Relaxed structures from a DFT study of the ligand transfer Cl* + BBr3 → Br* + BClBr2, which hands Br to a top Hf atom (originally bonded to 4 O and 3 Cl) on chlorinated monoclinic HfO2(-111), with 9.2 Cl per nm²

They can include metastable forms and reference structures, such as a clean host or a free molecule. Learned potentials proposed many of the starting structures, and made any amorphous part.

A slab (1 B, 3 Br, 24 Cl, 36 Hf and 60 O atoms), relaxed in r2SCAN+rVV10 with the first 42 atoms held:
124
Lattice="11.8704 0 0 -4.9449 11.0328 0 0 0 27.5" pbc="T T F"
Cl 4.511 2.11 6
Cl -1.092 5.788 6.001
Cl 5.171 9.465 6
Cl -0.351 2.509 6.469
Cl 5.913 6.187 6.468
Cl 0.31 9.863 6.469
Cl 7.944 3.608 6.684
Cl 2.34 7.286 6.684
Cl -3.265 10.963 6.684
Cl 7.888 0.628 6.99
Cl 2.283 4.305 6.99
Cl -3.322 7.982 6.99
O 10.39 0.469 8.192
Hf 9.594 2.335 8.177
O 4.785 4.146 8.191
Hf 3.989 6.012 8.177
O -0.821 7.824 8.192
Hf -1.616 9.69 8.177
Hf 3.752 2.41 8.281
Hf -1.853 6.087 8.281
Hf 4.413 9.765 8.281
O 4.139 0.48 8.472
O -1.466 4.158 8.473
O 4.799 7.835 8.473
Hf 6.124 0.074 8.667
Hf 0.519 3.752 8.666
Hf 6.784 7.429 8.666
O 1.78 2.051 8.759
O 8.045 5.729 8.76
O 2.44 9.406 8.759
Hf 0.452 0.42 8.874
Hf 6.717 4.098 8.874
Hf 1.112 7.775 8.874
O 5.896 2.092 9.122
O 0.29 5.77 9.121
O 6.556 9.447 9.121
O -0.585 2.196 9.509
O 5.681 5.873 9.509
O 0.076 9.551 9.509
O 8.383 2.891 9.671
O 2.777 6.569 9.671
O -2.828 10.246 9.671
O 3.76 2.921 10.388
O -1.846 6.598 10.389
O 4.42 10.276 10.389
O 6.624 0.19 10.748
O 1.018 3.867 10.747
O 7.284 7.545 10.748
O 0.23 0.289 10.986
O 6.495 3.967 10.985
O 0.889 7.644 10.985
Hf 5.438 2.033 11.284
Hf -0.167 5.71 11.284
Hf 6.099 9.387 11.283
O 4.192 0.409 11.451
O -1.414 4.086 11.451
O 4.852 7.765 11.451
Hf -0.273 2.315 11.622
Hf 5.993 5.993 11.623
Hf 0.388 9.67 11.622
Hf 8.527 3.476 11.668
Hf 2.922 7.155 11.667
Hf -2.683 10.832 11.667
O 9.672 1.691 11.828
O 4.067 5.369 11.828
O -1.538 9.047 11.828
Hf 8.428 0.062 11.98
Hf 2.825 3.74 11.981
Hf -2.78 7.417 11.982
O 1.755 1.82 12.296
O 8.019 5.497 12.297
O 2.416 9.174 12.295
O 7.238 1.908 12.518
O 1.633 5.586 12.515
O -3.972 9.264 12.517
O 4.497 2.844 12.884
O -1.11 6.52 12.883
O 5.158 10.2 12.883
O -0.122 2.905 13.643
O 6.142 6.583 13.644
O 0.54 10.259 13.64
O 3.239 7.262 13.75
O 8.844 3.584 13.752
O -2.365 10.942 13.75
O 7.976 -0.001 14.142
O 2.371 3.679 14.145
O -3.236 7.357 14.148
Hf 1.547 1.679 14.412
Hf 7.812 5.355 14.413
Hf 2.207 9.03 14.412
O 0.209 0.06 14.504
O 6.474 3.736 14.511
O 0.865 7.413 14.505
Hf 7.733 2.02 14.573
Hf 2.125 5.7 14.57
Hf -3.478 9.378 14.572
O 9.718 1.621 14.807
O 4.111 5.301 14.811
O -1.493 8.979 14.805
Hf 4.5 3.37 14.993
Hf -1.107 7.048 14.993
Hf 5.161 10.721 14.983
O 3.464 1.63 15.114
Hf -1.354 3.443 15.137
O -2.142 5.306 15.114
Hf 4.913 7.12 15.14
O 4.125 8.981 15.112
Hf -0.692 10.8 15.133
Cl 5.984 1.468 16.267
Cl 0.378 5.139 16.265
Cl 6.642 8.837 16.269
Cl 0.307 2.159 16.61
Cl 6.585 5.856 16.608
Cl 0.971 9.523 16.605
Cl 8.591 3.26 16.813
Cl 2.966 6.936 16.797
Cl -2.61 10.616 16.807
Cl 3.786 3.67 17.291
Cl -1.821 7.346 17.286
Cl 4.388 11.024 17.269
Br 5.011 7.86 19.632
Br 7.223 10.287 19.77
B 5.477 9.637 20.135
Br 4.22 10.72 21.05

A slab (1 B, 3 Br, 24 Cl, 36 Hf and 60 O atoms), relaxed in r2SCAN+rVV10 with the first 42 atoms held:
124
Lattice="11.8704 0 0 -4.9449 11.0328 0 0 0 27.5" pbc="T T F"
Cl 4.511 2.11 6
Cl -1.092 5.788 6.001
Cl 5.171 9.465 6
Cl -0.351 2.509 6.469
Cl 5.913 6.187 6.468
Cl 0.31 9.863 6.469
Cl 7.944 3.608 6.684
Cl 2.34 7.286 6.684
Cl -3.265 10.963 6.684
Cl 7.888 0.628 6.99
Cl 2.283 4.305 6.99
Cl -3.322 7.982 6.99
O 10.39 0.469 8.192
Hf 9.594 2.335 8.177
O 4.785 4.146 8.191
Hf 3.989 6.012 8.177
O -0.821 7.824 8.192
Hf -1.616 9.69 8.177
Hf 3.752 2.41 8.281
Hf -1.853 6.087 8.281
Hf 4.413 9.765 8.281
O 4.139 0.48 8.472
O -1.466 4.158 8.473
O 4.799 7.835 8.473
Hf 6.124 0.074 8.667
Hf 0.519 3.752 8.666
Hf 6.784 7.429 8.666
O 1.78 2.051 8.759
O 8.045 5.729 8.76
O 2.44 9.406 8.759
Hf 0.452 0.42 8.874
Hf 6.717 4.098 8.874
Hf 1.112 7.775 8.874
O 5.896 2.092 9.122
O 0.29 5.77 9.121
O 6.556 9.447 9.121
O -0.585 2.196 9.509
O 5.681 5.873 9.509
O 0.076 9.551 9.509
O 8.383 2.891 9.671
O 2.777 6.569 9.671
O -2.828 10.246 9.671
O 3.76 2.921 10.388
O -1.845 6.599 10.389
O 4.42 10.276 10.389
O 6.624 0.19 10.748
O 1.019 3.868 10.748
O 7.284 7.545 10.747
O 0.229 0.288 10.986
O 6.495 3.967 10.985
O 0.89 7.644 10.986
Hf 5.439 2.032 11.283
Hf -0.167 5.71 11.284
Hf 6.098 9.388 11.284
O 4.192 0.409 11.452
O -1.413 4.087 11.451
O 4.852 7.764 11.452
Hf -0.273 2.315 11.622
Hf 5.993 5.993 11.622
Hf 0.388 9.67 11.622
Hf 8.528 3.476 11.667
Hf 2.922 7.154 11.667
Hf -2.683 10.831 11.667
O 9.672 1.691 11.827
O 4.067 5.369 11.827
O -1.538 9.046 11.828
Hf 8.43 0.062 11.983
Hf 2.824 3.74 11.98
Hf -2.781 7.417 11.981
O 1.755 1.818 12.295
O 8.021 5.497 12.295
O 2.415 9.175 12.296
O 7.239 1.908 12.518
O 1.633 5.587 12.518
O -3.973 9.262 12.517
O 4.498 2.847 12.882
O -1.108 6.52 12.884
O 5.156 10.199 12.885
O -0.122 2.904 13.642
O 6.144 6.584 13.642
O 0.537 10.258 13.642
O 8.845 3.586 13.75
O 3.239 7.263 13.751
O -2.368 10.937 13.751
O 7.973 0.001 14.148
O 2.37 3.678 14.142
O -3.234 7.355 14.147
Hf 1.546 1.676 14.411
Hf 7.814 5.354 14.41
Hf 2.208 9.033 14.412
O 0.207 0.056 14.509
O 6.474 3.736 14.508
O 0.869 7.413 14.512
Hf 7.731 2.023 14.575
Hf 2.128 5.698 14.573
Hf -3.48 9.376 14.572
O 9.717 1.622 14.805
O 4.114 5.301 14.803
O -1.495 8.977 14.811
Hf 4.499 3.368 14.987
Hf -1.104 7.046 14.991
Hf 5.16 10.725 14.994
O 3.466 1.626 15.102
Hf -1.354 3.443 15.136
O -2.143 5.307 15.119
Hf 4.912 7.121 15.136
O 4.125 8.983 15.113
Hf -0.693 10.797 15.136
Cl 5.978 1.478 16.271
Cl 0.38 5.143 16.266
Cl 6.646 8.82 16.271
Cl 0.309 2.165 16.606
Cl 6.577 5.839 16.603
Cl 0.98 9.529 16.606
Cl 8.592 3.255 16.808
Cl 2.991 6.935 16.815
Cl -2.618 10.618 16.811
Cl 3.731 3.663 17.265
Cl -1.805 7.349 17.291
Cl 4.433 11.022 17.286
Br 6.371 2.815 19.913
B 6.571 4.701 20.014
Br 8.302 5.473 19.978
Br 5.04 5.818 20.142

A slab (1 B, 3 Br, 24 Cl, 36 Hf and 60 O atoms), relaxed in r2SCAN+rVV10 with the first 42 atoms held:
124
Lattice="11.8704 0 0 -4.9449 11.0328 0 0 0 27.5" pbc="T T F"
Cl 4.511 2.11 6
Cl -1.092 5.788 6.001
Cl 5.171 9.465 6
Cl -0.351 2.509 6.469
Cl 5.913 6.187 6.468
Cl 0.31 9.863 6.469
Cl 7.944 3.608 6.684
Cl 2.34 7.286 6.684
Cl -3.265 10.963 6.684
Cl 7.888 0.628 6.99
Cl 2.283 4.305 6.99
Cl -3.322 7.982 6.99
O 10.39 0.469 8.192
Hf 9.594 2.335 8.177
O 4.785 4.146 8.191
Hf 3.989 6.012 8.177
O -0.821 7.824 8.192
Hf -1.616 9.69 8.177
Hf 3.752 2.41 8.281
Hf -1.853 6.087 8.281
Hf 4.413 9.765 8.281
O 4.139 0.48 8.472
O -1.466 4.158 8.473
O 4.799 7.835 8.473
Hf 6.124 0.074 8.667
Hf 0.519 3.752 8.666
Hf 6.784 7.429 8.666
O 1.78 2.051 8.759
O 8.045 5.729 8.76
O 2.44 9.406 8.759
Hf 0.452 0.42 8.874
Hf 6.717 4.098 8.874
Hf 1.112 7.775 8.874
O 5.896 2.092 9.122
O 0.29 5.77 9.121
O 6.556 9.447 9.121
O -0.585 2.196 9.509
O 5.681 5.873 9.509
O 0.076 9.551 9.509
O 8.383 2.891 9.671
O 2.777 6.569 9.671
O -2.828 10.246 9.671
O 3.76 2.921 10.388
O -1.846 6.598 10.388
O 4.42 10.276 10.389
O 6.624 0.19 10.748
O 1.019 3.868 10.747
O 7.284 7.545 10.747
O 0.229 0.289 10.986
O 6.495 3.967 10.985
O 0.889 7.644 10.985
Hf 5.438 2.033 11.283
Hf -0.166 5.71 11.283
Hf 6.098 9.387 11.283
O 4.192 0.409 11.452
O -1.414 4.087 11.451
O 4.852 7.764 11.452
Hf -0.273 2.315 11.622
Hf 5.992 5.993 11.624
Hf 0.387 9.67 11.623
Hf 8.527 3.477 11.667
Hf 2.922 7.154 11.667
Hf -2.683 10.832 11.667
O 9.672 1.691 11.828
O 4.067 5.369 11.828
O -1.538 9.046 11.828
Hf 8.428 0.062 11.982
Hf 2.824 3.74 11.981
Hf -2.781 7.416 11.981
O 1.755 1.819 12.295
O 8.019 5.498 12.297
O 2.415 9.175 12.295
O 7.238 1.909 12.518
O 1.634 5.587 12.516
O -3.973 9.262 12.515
O 4.498 2.845 12.882
O -1.108 6.52 12.882
O 5.156 10.197 12.885
O -0.122 2.905 13.641
O 6.142 6.583 13.646
O 0.537 10.259 13.643
O -2.367 10.938 13.75
O 8.844 3.586 13.751
O 3.241 7.264 13.751
O 7.975 0 14.145
O 2.371 3.678 14.142
O -3.235 7.356 14.146
Hf 1.547 1.677 14.411
Hf 7.812 5.355 14.413
Hf 2.208 9.032 14.412
O 0.207 0.059 14.504
O 6.474 3.737 14.511
O 0.869 7.413 14.506
Hf 7.732 2.022 14.574
Hf 2.129 5.699 14.573
Hf -3.48 9.377 14.57
O 9.717 1.623 14.804
O 4.114 5.299 14.807
O -1.495 8.977 14.809
Hf 4.499 3.367 14.987
Hf -1.103 7.046 14.988
Hf 5.16 10.724 14.988
O 3.465 1.625 15.106
Hf -1.354 3.444 15.135
O -2.142 5.308 15.114
Hf 4.911 7.121 15.141
O 4.122 8.984 15.12
Hf -0.693 10.796 15.137
Cl 5.982 1.473 16.269
Cl 0.38 5.138 16.262
Cl 6.645 8.829 16.265
Cl 0.307 2.161 16.606
Cl 6.575 5.846 16.613
Cl 0.978 9.525 16.606
Cl 8.591 3.265 16.81
Cl 2.977 6.928 16.806
Cl -2.619 10.614 16.812
Cl 9.358 0.004 17.277
Cl 3.747 3.657 17.273
Cl -1.799 7.343 17.288
Br 5.125 8.391 19.594
B 6.056 6.805 20.083
Br 5.1 5.189 20.332
Br 7.942 6.846 20.275

A slab (1 Br, 23 Cl, 36 Hf and 60 O atoms), relaxed in r2SCAN+rVV10 with the first 42 atoms held:
120
Lattice="11.8704 0 0 -4.9449 11.0328 0 0 0 27.5" pbc="T T F"
Cl 4.511 2.11 6
Cl -1.092 5.788 6.001
Cl 5.171 9.465 6
Cl -0.351 2.509 6.469
Cl 5.913 6.187 6.468
Cl 0.31 9.863 6.469
Cl 7.944 3.608 6.684
Cl 2.34 7.286 6.684
Cl -3.265 10.963 6.684
Cl 7.888 0.628 6.99
Cl 2.283 4.305 6.99
Cl -3.322 7.982 6.99
O 10.39 0.469 8.192
Hf 9.594 2.335 8.177
O 4.785 4.146 8.191
Hf 3.989 6.012 8.177
O -0.821 7.824 8.192
Hf -1.616 9.69 8.177
Hf 3.752 2.41 8.281
Hf -1.853 6.087 8.281
Hf 4.413 9.765 8.281
O 4.139 0.48 8.472
O -1.466 4.158 8.473
O 4.799 7.835 8.473
Hf 6.124 0.074 8.667
Hf 0.519 3.752 8.666
Hf 6.784 7.429 8.666
O 1.78 2.051 8.759
O 8.045 5.729 8.76
O 2.44 9.406 8.759
Hf 0.452 0.42 8.874
Hf 6.717 4.098 8.874
Hf 1.112 7.775 8.874
O 5.896 2.092 9.122
O 0.29 5.77 9.121
O 6.556 9.447 9.121
O -0.585 2.196 9.509
O 5.681 5.873 9.509
O 0.076 9.551 9.509
O 8.383 2.891 9.671
O 2.777 6.569 9.671
O -2.828 10.246 9.671
O 3.759 2.921 10.388
O -1.845 6.599 10.388
O 4.418 10.274 10.388
O 6.624 0.188 10.748
O 1.019 3.869 10.747
O 7.283 7.545 10.747
O 0.23 0.289 10.985
O 6.494 3.967 10.985
O 0.891 7.644 10.986
Hf 5.438 2.032 11.284
Hf -0.168 5.71 11.284
Hf 6.098 9.388 11.283
O 4.192 0.41 11.452
O -1.413 4.087 11.451
O 4.852 7.764 11.457
Hf -0.273 2.316 11.622
Hf 5.994 5.992 11.623
Hf 0.388 9.669 11.622
Hf 8.527 3.478 11.666
Hf 2.923 7.153 11.67
Hf -2.683 10.832 11.666
O 9.672 1.692 11.825
O 4.066 5.369 11.834
O -1.538 9.047 11.826
Hf 8.43 0.062 11.982
Hf 2.825 3.738 11.982
Hf -2.781 7.417 11.982
O 1.755 1.82 12.295
O 8.022 5.498 12.291
O 2.416 9.171 12.3
O 7.238 1.909 12.515
O 1.631 5.586 12.52
O -3.973 9.262 12.516
O 4.498 2.844 12.884
O -1.106 6.524 12.884
O 5.16 10.205 12.88
O -0.121 2.906 13.642
O 6.141 6.569 13.644
O 0.538 10.257 13.64
O 8.843 3.586 13.749
O -2.369 10.94 13.748
O 3.235 7.256 13.762
O 7.973 0.001 14.143
O 2.373 3.679 14.146
O -3.237 7.356 14.145
Hf 1.546 1.677 14.411
Hf 7.812 5.354 14.41
Hf 2.206 9.034 14.415
O 0.208 0.058 14.505
O 6.471 3.736 14.508
O 0.868 7.412 14.521
Hf 7.73 2.022 14.57
Hf 2.12 5.697 14.571
Hf -3.481 9.377 14.571
O 9.715 1.623 14.802
O 4.099 5.305 14.849
O -1.497 8.977 14.805
Hf 4.499 3.371 14.997
Hf -1.109 7.047 14.994
Hf 5.161 10.726 14.989
O 3.463 1.629 15.105
Hf -1.356 3.443 15.135
O -2.142 5.306 15.114
Hf 4.917 7.124 15.142
O 4.132 8.984 15.09
Hf -0.696 10.8 15.131
Cl 5.987 1.465 16.259
Cl 0.376 5.135 16.265
Cl 6.644 8.828 16.27
Cl 0.307 2.16 16.605
Cl 6.604 5.847 16.602
Cl 0.954 9.534 16.605
Cl 8.595 3.252 16.811
Cl -2.62 10.617 16.807
Br 3.019 6.972 17.036
Cl 3.801 3.622 17.301
Cl -1.818 7.343 17.289
Cl 4.421 11.014 17.278

A molecule (1 B, 2 Br and 1 Cl atoms), relaxed in r2SCAN+rVV10:
4
pbc="F F F"
Cl -0.739 -1.524 0.538
B -0.018 -0.037 0.013
Br 1.83 0.023 -0.427
Br -1.074 1.537 -0.124
